Relaxed structures from a DFT study of the reaction O-H* + AlH3(NEtMe2) → O-AlH2(NEtMe2)* + H2 (first ligand exchange) on hydroxylated α-Al2O3(0001), with 15.3 bridging OH per nm²

They can include metastable forms and reference structures, such as a clean host or a free molecule. Learned potentials proposed many of the starting structures, and made any amorphous part.

A slab (Al50C4H33NO84), relaxed in r2SCAN+rVV10 with the first 35 atoms held:
172
Lattice="12.5758 0 0 -6.2879 10.891 0 0 0 25" pbc="T T F"
Al 0.001 0 6
Al 8.085 1.556 6
Al 3.594 3.112 6
Al -0.897 4.668 6
Al 7.187 6.224 6
Al 2.696 7.78 6
Al -1.796 9.335 6
O 11.002 0.59 6.137
O 1.299 1.069 6.137
O 3.871 1.453 6.137
O 6.511 2.146 6.137
O 9.383 2.625 6.137
O -0.621 3.009 6.137
O 2.019 3.702 6.137
O 4.892 4.181 6.137
O 7.464 4.565 6.137
O -2.472 5.258 6.137
O 0.401 5.737 6.137
O 2.972 6.121 6.137
O 5.612 6.814 6.137
O -4.091 7.293 6.137
O -1.519 7.677 6.137
O 1.121 8.369 6.137
O 3.994 8.848 6.137
O 6.565 9.233 6.137
O -3.37 9.925 6.137
O -0.498 10.404 6.137
O 2.074 10.789 6.137
Al 5.391 1.038 7.002
Al 0.899 2.594 7.002
Al 8.984 4.149 7.002
Al 4.492 5.705 7.002
Al 0.001 7.261 7.002
Al -4.491 8.817 7.002
Al 3.594 10.373 7.002
Al 2.695 0.519 7.281
Al 10.78 2.074 7.28
Al 6.289 3.631 7.28
Al 1.798 5.189 7.282
Al -2.695 6.742 7.279
Al 5.389 8.298 7.282
Al 0.901 9.854 7.281
O 4.276 0.067 8.281
O 6.788 0.56 8.277
O 9.599 0.932 8.276
O -0.213 1.621 8.278
O 2.298 2.117 8.281
O 5.106 2.49 8.282
O 7.867 3.176 8.28
O 10.379 3.671 8.273
O 0.618 4.046 8.281
O 3.379 4.732 8.279
O 5.89 5.223 8.277
O 8.698 5.6 8.277
O -1.116 6.288 8.28
O 1.399 6.784 8.282
O 4.206 7.153 8.28
O 6.973 7.846 8.277
O -3.09 8.339 8.277
O -0.283 8.712 8.28
O 2.475 9.398 8.284
O 4.992 9.893 8.277
O -4.773 10.269 8.279
Al 8.089 1.552 9.149
Al 3.595 3.114 9.147
Al -0.902 4.663 9.147
Al 7.186 6.224 9.147
Al -1.795 9.334 9.148
Al 0.001 0 9.152
Al 2.698 7.779 9.171
Al 5.39 1.037 9.609
Al 0.898 2.597 9.614
Al 8.978 4.149 9.61
Al 4.491 5.71 9.61
Al -0.003 7.261 9.608
Al -4.493 8.818 9.61
Al 3.592 10.364 9.614
O -0.634 3.228 10.444
O 8.36 0.123 10.459
O 11.187 0.477 10.463
O 1.116 0.968 10.469
O 3.867 1.672 10.464
O 6.694 2.033 10.468
O 9.194 2.52 10.464
O 2.216 3.599 10.476
O 4.701 4.078 10.48
O 7.461 4.788 10.465
O -2.291 5.142 10.466
O 0.206 5.635 10.464
O 2.963 6.326 10.464
O 5.807 6.705 10.451
O 8.306 7.188 10.461
O -1.517 7.901 10.466
O 1.296 8.237 10.491
O 3.799 8.733 10.462
O 6.567 9.461 10.46
O -3.183 9.811 10.467
O -0.679 10.3 10.465
Al 2.695 0.508 11.391
Al 10.779 2.07 11.38
Al 6.295 3.628 11.385
Al 1.772 5.209 11.375
Al -2.69 6.736 11.385
Al 5.389 8.308 11.384
Al 0.911 9.849 11.377
Al 12.556 0.022 11.727
Al 8.063 1.58 11.721
Al 3.572 3.102 11.712
Al -0.917 4.674 11.718
Al 7.167 6.253 11.712
Al -1.813 9.35 11.713
Al 2.656 7.749 11.776
O 0.637 4.182 12.507
O 4.255 7.367 12.523
O 6.95 0.442 12.622
H 4.82 0.603 12.644
O 9.603 1.106 12.565
O -0.421 1.548 12.62
O 2.446 2.002 12.613
H 0.328 2.168 12.623
O 5.118 2.647 12.56
O 7.655 3.104 12.626
O -2.041 3.552 12.61
O 6.011 5.128 12.586
H 4.101 5.156 12.572
O 8.701 5.765 12.567
O -1.312 6.201 12.615
H -0.545 6.798 12.632
O 6.774 7.771 12.619
O -2.935 8.218 12.608
H 7.527 8.384 12.647
O -0.275 8.896 12.598
O 2.282 9.328 12.6
O 5.133 9.798 12.595
H 3.065 9.905 12.61
O -4.764 10.435 12.567
O -2.214 10.871 12.627
H 8.404 3.724 12.656
O 3.263 4.653 12.687
O 1.684 6.574 12.741
H 7.398 0.155 13.422
H -1.643 3.265 13.436
H 4.476 7.182 13.44
H -2.538 7.936 13.436
H -0.19 9.334 13.446
H 5.449 9.467 13.438
H 9.78 1.363 13.469
H 2.805 1.739 13.463
H 5.297 2.86 13.475
H 0.829 4.224 13.464
H 6.326 4.885 13.46
H 8.853 6.036 13.472
H -4.601 10.675 13.478
Al 2.409 5.742 14.148
H -0.203 7.45 14.585
H 1.922 8.635 14.566
H 1.6 4.476 14.791
H 3.849 6.117 14.808
H -0.293 5.889 15.399
C 0.039 6.922 15.504
C 2.046 8.313 15.602
N 1.496 6.937 15.693
H 3.122 8.221 15.775
H 0.39 9.527 16.345
H -0.482 7.381 16.352
H 1.973 10.293 16.404
C 1.448 9.346 16.546
H 1.473 5.282 16.971
C 1.832 6.311 16.979
H 2.915 6.303 17.098
H 1.551 9.075 17.598
H 1.37 6.842 17.816

A slab (Al50C4H33NO84), relaxed in r2SCAN+rVV10 with the first 35 atoms held:
172
Lattice="12.5758 0 0 -6.2879 10.891 0 0 0 25" pbc="T T F"
Al 0.001 0 6
Al 8.085 1.556 6
Al 3.594 3.112 6
Al -0.897 4.668 6
Al 7.187 6.224 6
Al 2.696 7.78 6
Al -1.796 9.335 6
O 11.002 0.59 6.137
O 1.299 1.069 6.137
O 3.871 1.453 6.137
O 6.511 2.146 6.137
O 9.383 2.625 6.137
O -0.621 3.009 6.137
O 2.019 3.702 6.137
O 4.892 4.181 6.137
O 7.464 4.565 6.137
O -2.472 5.258 6.137
O 0.401 5.737 6.137
O 2.972 6.121 6.137
O 5.612 6.814 6.137
O -4.091 7.293 6.137
O -1.519 7.677 6.137
O 1.121 8.369 6.137
O 3.994 8.848 6.137
O 6.565 9.233 6.137
O -3.37 9.925 6.137
O -0.498 10.404 6.137
O 2.074 10.789 6.137
Al 5.391 1.038 7.002
Al 0.899 2.594 7.002
Al 8.984 4.149 7.002
Al 4.492 5.705 7.002
Al 0.001 7.261 7.002
Al -4.491 8.817 7.002
Al 3.594 10.373 7.002
Al 2.695 0.519 7.28
Al 10.78 2.074 7.28
Al 6.289 3.631 7.279
Al 1.798 5.189 7.282
Al -2.694 6.742 7.28
Al 5.389 8.298 7.282
Al 0.901 9.853 7.281
O 4.276 0.066 8.28
O 6.788 0.56 8.277
O 9.598 0.932 8.276
O -0.214 1.621 8.278
O 2.298 2.118 8.281
O 5.107 2.49 8.282
O 7.867 3.176 8.28
O 10.379 3.671 8.273
O 0.617 4.046 8.281
O 3.378 4.732 8.279
O 5.89 5.223 8.277
O 8.698 5.6 8.278
O -1.116 6.289 8.28
O 1.399 6.784 8.282
O 4.206 7.154 8.281
O 6.973 7.846 8.277
O -3.09 8.339 8.277
O -0.282 8.712 8.28
O 2.475 9.398 8.284
O 4.992 9.893 8.277
O -4.773 10.269 8.279
Al 8.089 1.552 9.149
Al 3.595 3.114 9.146
Al -0.902 4.663 9.147
Al 7.186 6.224 9.146
Al -1.795 9.334 9.147
Al 0.001 0 9.152
Al 2.698 7.779 9.172
Al 5.39 1.037 9.609
Al 0.898 2.597 9.614
Al 8.978 4.149 9.61
Al 4.491 5.711 9.61
Al -0.003 7.262 9.608
Al -4.494 8.818 9.609
Al 3.592 10.364 9.614
O -0.633 3.228 10.445
O 8.36 0.122 10.46
O 11.187 0.477 10.463
O 1.116 0.968 10.468
O 3.867 1.671 10.463
O 6.694 2.033 10.467
O 9.194 2.52 10.464
O 2.216 3.6 10.477
O 4.701 4.078 10.479
O 7.461 4.788 10.464
O -2.291 5.142 10.465
O 0.206 5.635 10.464
O 2.963 6.326 10.464
O 5.807 6.706 10.45
O 8.306 7.188 10.461
O -1.517 7.9 10.465
O 1.296 8.237 10.493
O 3.798 8.734 10.465
O 6.567 9.461 10.459
O -3.184 9.811 10.466
O -0.679 10.3 10.464
Al 2.695 0.508 11.391
Al 10.78 2.07 11.381
Al 6.296 3.628 11.384
Al 1.773 5.21 11.375
Al -2.691 6.735 11.383
Al 5.39 8.31 11.384
Al 0.91 9.848 11.379
Al 12.557 0.024 11.727
Al 8.063 1.581 11.721
Al 3.572 3.099 11.711
Al -0.917 4.673 11.719
Al 7.166 6.254 11.711
Al -1.814 9.35 11.712
Al 2.657 7.751 11.779
O 0.637 4.184 12.51
O 4.257 7.371 12.524
O 6.949 0.442 12.621
H 4.821 0.602 12.643
O 9.603 1.106 12.565
O -0.421 1.549 12.62
O 2.446 2 12.612
H 0.327 2.17 12.625
O 5.119 2.646 12.558
O 7.655 3.104 12.625
O -2.041 3.552 12.61
H 4.109 5.147 12.572
O 6.008 5.129 12.585
O 8.7 5.765 12.567
O -1.313 6.201 12.616
H -0.548 6.799 12.625
O 6.775 7.771 12.619
O -2.933 8.217 12.611
H 7.528 8.384 12.648
O -0.277 8.896 12.596
O 2.277 9.326 12.609
O 5.134 9.799 12.593
H 3.061 9.904 12.617
O -4.763 10.435 12.566
O -2.214 10.871 12.626
H 8.403 3.725 12.656
O 3.267 4.649 12.687
O 1.691 6.571 12.742
H 7.398 0.155 13.42
H -1.644 3.265 13.436
H 4.486 7.165 13.435
H -2.523 7.929 13.43
H -0.195 9.327 13.448
H 5.449 9.468 13.437
H 9.781 1.362 13.469
H 2.805 1.737 13.462
H 5.3 2.854 13.474
H 0.824 4.238 13.467
H 6.317 4.888 13.461
H 8.852 6.039 13.471
H -4.6 10.675 13.477
Al 2.429 5.741 14.145
H -0.019 7.43 14.461
H 1.97 8.777 14.694
H 1.6 4.495 14.799
H 3.881 6.092 14.795
H -0.244 5.999 15.442
C 0.109 7.033 15.466
N 1.572 6.972 15.696
H 3.266 8.191 15.74
C 2.185 8.308 15.655
H -1.76 7.775 16.199
C -0.703 7.845 16.464
H -0.437 8.903 16.455
H 1.836 8.936 16.481
H 1.382 5.365 17.033
H 2.967 6.157 17.018
C 1.891 6.326 16.976
H -0.603 7.478 17.487
H 1.598 6.952 17.825

A slab (Al50C4H33NO84), relaxed in r2SCAN+rVV10 with the first 35 atoms held:
172
Lattice="12.5758 0 0 -6.2879 10.891 0 0 0 25" pbc="T T F"
Al 0.001 0 6
Al 8.085 1.556 6
Al 3.594 3.112 6
Al -0.897 4.668 6
Al 7.187 6.224 6
Al 2.696 7.78 6
Al -1.796 9.335 6
O 11.002 0.59 6.137
O 1.299 1.069 6.137
O 3.871 1.453 6.137
O 6.511 2.146 6.137
O 9.383 2.625 6.137
O -0.621 3.009 6.137
O 2.019 3.702 6.137
O 4.892 4.181 6.137
O 7.464 4.565 6.137
O -2.472 5.258 6.137
O 0.401 5.737 6.137
O 2.972 6.121 6.137
O 5.612 6.814 6.137
O -4.091 7.293 6.137
O -1.519 7.677 6.137
O 1.121 8.369 6.137
O 3.994 8.848 6.137
O 6.565 9.233 6.137
O -3.37 9.925 6.137
O -0.498 10.404 6.137
O 2.074 10.788 6.137
Al 5.39 1.038 7.002
Al 0.899 2.594 7.002
Al 8.984 4.149 7.002
Al 4.492 5.705 7.002
Al 0.001 7.261 7.002
Al -4.49 8.817 7.002
Al 3.594 10.373 7.002
Al 2.694 0.519 7.281
Al 10.78 2.074 7.281
Al 6.29 3.631 7.28
Al 1.798 5.189 7.282
Al -2.695 6.742 7.28
Al 5.389 8.299 7.282
Al 0.9 9.853 7.281
O 4.276 0.066 8.281
O 6.788 0.56 8.277
O 9.598 0.932 8.276
O -0.214 1.621 8.278
O 2.298 2.118 8.281
O 5.106 2.49 8.282
O 7.867 3.176 8.28
O 10.379 3.671 8.273
O 0.617 4.046 8.281
O 3.379 4.732 8.279
O 5.89 5.223 8.277
O 8.698 5.6 8.278
O -1.116 6.288 8.28
O 1.399 6.784 8.282
O 4.206 7.154 8.281
O 6.973 7.846 8.277
O -3.09 8.339 8.277
O -0.282 8.712 8.281
O 2.475 9.398 8.285
O 4.992 9.893 8.277
O -4.773 10.269 8.279
Al 8.089 1.552 9.149
Al 3.595 3.114 9.146
Al -0.902 4.663 9.147
Al 7.186 6.224 9.147
Al -1.794 9.334 9.148
Al 0.001 0 9.152
Al 2.698 7.779 9.172
Al 5.39 1.036 9.609
Al 0.898 2.597 9.614
Al 8.978 4.15 9.61
Al 4.491 5.711 9.609
Al -0.003 7.262 9.608
Al -4.493 8.818 9.609
Al 3.592 10.364 9.615
O -0.633 3.228 10.444
O 8.36 0.122 10.46
O 11.187 0.477 10.463
O 1.116 0.968 10.469
O 3.867 1.671 10.463
O 6.694 2.033 10.467
O 9.194 2.52 10.464
O 2.216 3.6 10.477
O 4.701 4.078 10.479
O 7.461 4.788 10.464
O -2.291 5.141 10.466
O 0.206 5.635 10.464
O 2.963 6.326 10.463
O 5.807 6.706 10.45
O 8.306 7.188 10.461
O -1.517 7.9 10.466
O 1.296 8.237 10.493
O 3.798 8.734 10.465
O 6.567 9.461 10.46
O -3.184 9.811 10.467
O -0.679 10.3 10.464
Al 2.694 0.508 11.391
Al 10.779 2.07 11.38
Al 6.295 3.628 11.384
Al 1.773 5.21 11.374
Al -2.69 6.735 11.383
Al 5.39 8.309 11.385
Al 0.911 9.849 11.38
Al 12.557 0.023 11.727
Al 8.063 1.581 11.72
Al 3.572 3.1 11.711
Al -0.917 4.673 11.719
Al 7.167 6.253 11.712
Al -1.815 9.35 11.713
Al 2.657 7.75 11.779
O 0.637 4.183 12.509
O 4.257 7.371 12.524
O 6.949 0.443 12.621
H 4.82 0.603 12.643
O 9.602 1.106 12.566
O -0.421 1.548 12.62
O 2.447 2 12.613
H 0.328 2.169 12.625
O 5.118 2.647 12.559
O 7.655 3.104 12.625
O -2.041 3.552 12.611
H 4.108 5.148 12.571
O 6.009 5.128 12.585
O 8.701 5.765 12.567
O -1.313 6.201 12.616
H -0.547 6.798 12.628
O 6.775 7.771 12.619
O -2.932 8.217 12.612
H 7.527 8.384 12.649
O -0.277 8.898 12.596
O 2.277 9.325 12.61
O 5.133 9.799 12.593
H 3.06 9.904 12.619
O -4.764 10.434 12.567
O -2.214 10.871 12.626
H 8.403 3.724 12.656
O 3.267 4.65 12.687
O 1.69 6.571 12.741
H 7.397 0.157 13.421
H -1.641 3.264 13.435
H 4.485 7.167 13.436
H -2.52 7.928 13.429
H -0.197 9.332 13.447
H 5.445 9.47 13.438
H 9.777 1.37 13.469
H 2.808 1.735 13.461
H 5.297 2.86 13.474
H 0.824 4.238 13.466
H 6.321 4.887 13.46
H 8.852 6.041 13.471
H -4.602 10.677 13.478
Al 2.429 5.741 14.144
H -0.012 7.458 14.46
H 1.984 8.775 14.699
H 1.6 4.494 14.797
H 3.88 6.092 14.796
H -0.248 6.006 15.406
C 0.107 7.039 15.457
N 1.569 6.97 15.695
C 2.189 8.304 15.661
H 3.268 8.181 15.758
H -1.763 7.783 16.18
C -0.711 7.827 16.469
H -0.429 8.88 16.504
H 1.834 8.932 16.485
H 1.357 5.366 17.031
H 2.954 6.134 17.017
C 1.88 6.319 16.975
H -0.637 7.419 17.479
H 1.595 6.949 17.824

A slab (Al50C4H33NO84), relaxed in r2SCAN+rVV10 with the first 35 atoms held:
172
Lattice="12.5758 0 0 -6.2879 10.891 0 0 0 25" pbc="T T F"
Al 0.001 0 6
Al 8.085 1.556 6
Al 3.594 3.112 6
Al -0.897 4.668 6
Al 7.187 6.224 6
Al 2.696 7.78 6
Al -1.796 9.335 6
O 11.002 0.59 6.137
O 1.299 1.069 6.137
O 3.871 1.453 6.137
O 6.511 2.146 6.137
O 9.383 2.625 6.137
O -0.621 3.009 6.137
O 2.019 3.702 6.137
O 4.892 4.181 6.137
O 7.464 4.565 6.137
O -2.472 5.258 6.137
O 0.401 5.737 6.137
O 2.972 6.121 6.137
O 5.612 6.814 6.137
O -4.091 7.293 6.137
O -1.519 7.677 6.137
O 1.121 8.369 6.137
O 3.994 8.848 6.137
O 6.565 9.233 6.137
O -3.37 9.925 6.137
O -0.498 10.404 6.137
O 2.074 10.788 6.137
Al 5.39 1.038 7.002
Al 0.899 2.594 7.002
Al 8.984 4.149 7.002
Al 4.492 5.705 7.002
Al 0.001 7.261 7.002
Al -4.49 8.817 7.002
Al 3.594 10.373 7.002
Al 2.695 0.52 7.282
Al 10.78 2.074 7.281
Al 6.289 3.631 7.28
Al 1.798 5.187 7.282
Al -2.694 6.743 7.279
Al 5.389 8.299 7.282
Al 0.899 9.854 7.28
O 4.276 0.067 8.28
O 6.789 0.56 8.278
O 9.598 0.933 8.279
O -0.215 1.62 8.28
O 2.297 2.117 8.284
O 5.107 2.491 8.281
O 7.868 3.177 8.28
O 10.381 3.671 8.275
O 0.618 4.043 8.28
O 3.376 4.73 8.285
O 5.888 5.225 8.278
O 8.697 5.6 8.274
O -1.115 6.289 8.277
O 1.4 6.781 8.278
O 4.205 7.153 8.284
O 6.968 7.845 8.279
O -3.091 8.34 8.276
O -0.282 8.712 8.276
O 2.479 9.4 8.279
O 4.992 9.894 8.278
O -4.774 10.269 8.28
Al 8.087 1.553 9.15
Al -0.895 4.666 9.146
Al 7.185 6.222 9.143
Al -1.792 9.334 9.146
Al 0 0 9.155
Al 3.595 3.109 9.157
Al 2.692 7.779 9.156
Al 5.389 1.041 9.612
Al 0.896 2.597 9.617
Al 8.98 4.148 9.606
Al 4.48 5.706 9.615
Al 0.004 7.256 9.611
Al -4.494 8.823 9.609
Al 3.592 10.37 9.611
O 8.362 0.12 10.464
O 11.185 0.474 10.469
O 1.112 0.97 10.473
O 3.869 1.681 10.463
O 6.697 2.036 10.467
O 9.195 2.52 10.464
O -0.634 3.227 10.453
O 2.207 3.593 10.493
O 4.702 4.083 10.479
O 7.465 4.79 10.461
O -2.294 5.148 10.459
O 0.208 5.624 10.458
O 2.958 6.325 10.48
O 5.796 6.696 10.471
O 8.307 7.188 10.451
O -1.514 7.904 10.46
O 1.309 8.259 10.462
O 3.805 8.739 10.463
O 6.563 9.459 10.461
O -3.184 9.817 10.465
O -0.679 10.302 10.465
Al 2.697 0.525 11.384
Al 10.778 2.069 11.382
Al 6.292 3.636 11.386
Al 1.785 5.171 11.424
Al -2.688 6.748 11.373
Al 5.39 8.296 11.395
Al 0.91 9.845 11.384
Al 12.55 0.012 11.732
Al 8.061 1.577 11.72
Al 3.584 3.153 11.734
Al -0.939 4.686 11.707
Al 7.189 6.251 11.705
Al 2.694 7.784 11.728
Al -1.814 9.362 11.712
O 5.133 2.656 12.55
O 6.95 0.437 12.619
H 4.83 0.604 12.635
O 9.6 1.099 12.568
O -0.431 1.538 12.631
O 2.476 1.994 12.642
O 7.668 3.105 12.629
O 10.515 3.553 12.603
H 8.434 3.704 12.644
O 0.577 4.205 12.556
O 6.063 5.13 12.619
O 8.719 5.771 12.561
O -1.325 6.215 12.617
H 4.392 6.391 12.589
O 1.51 6.678 12.563
H -0.57 6.828 12.611
O 4.23 7.348 12.603
O 6.797 7.78 12.592
O -2.937 8.229 12.601
H 7.544 8.401 12.613
O -0.279 8.888 12.581
O 2.281 9.306 12.631
O 5.123 9.768 12.595
O -4.764 10.437 12.564
O -2.211 10.88 12.624
H 0.316 2.16 12.654
O 3.165 4.637 12.716
H 3.044 9.909 12.654
H 7.38 0.149 13.427
H 2.923 1.656 13.425
H -1.649 3.277 13.426
H 6.499 4.799 13.409
H -2.525 7.936 13.417
H 5.428 9.414 13.433
H 9.773 1.375 13.468
H 5.286 2.819 13.481
H 0.705 4.42 13.49
H 8.886 6.055 13.459
H 1.571 6.535 13.507
H -0.154 9.236 13.464
H -4.606 10.686 13.474
Al 3.017 4.443 14.427
H 5.749 6.739 14.357
H 3.539 7.572 14.753
H 1.478 4.659 14.884
H 3.847 3.215 15.048
C 5.934 6.77 15.427
H 6.99 6.545 15.592
H 2.04 7.117 15.597
C 3.127 7.166 15.677
H 5.765 7.793 15.764
N 3.635 5.793 15.903
H 5.442 4.754 16.038
C 5.106 5.78 16.211
H 3.381 7.811 16.525
H 1.884 5.197 16.93
C 2.957 5.239 17.101
H 3.329 4.232 17.291
H 5.215 5.979 17.284
H 3.172 5.874 17.964
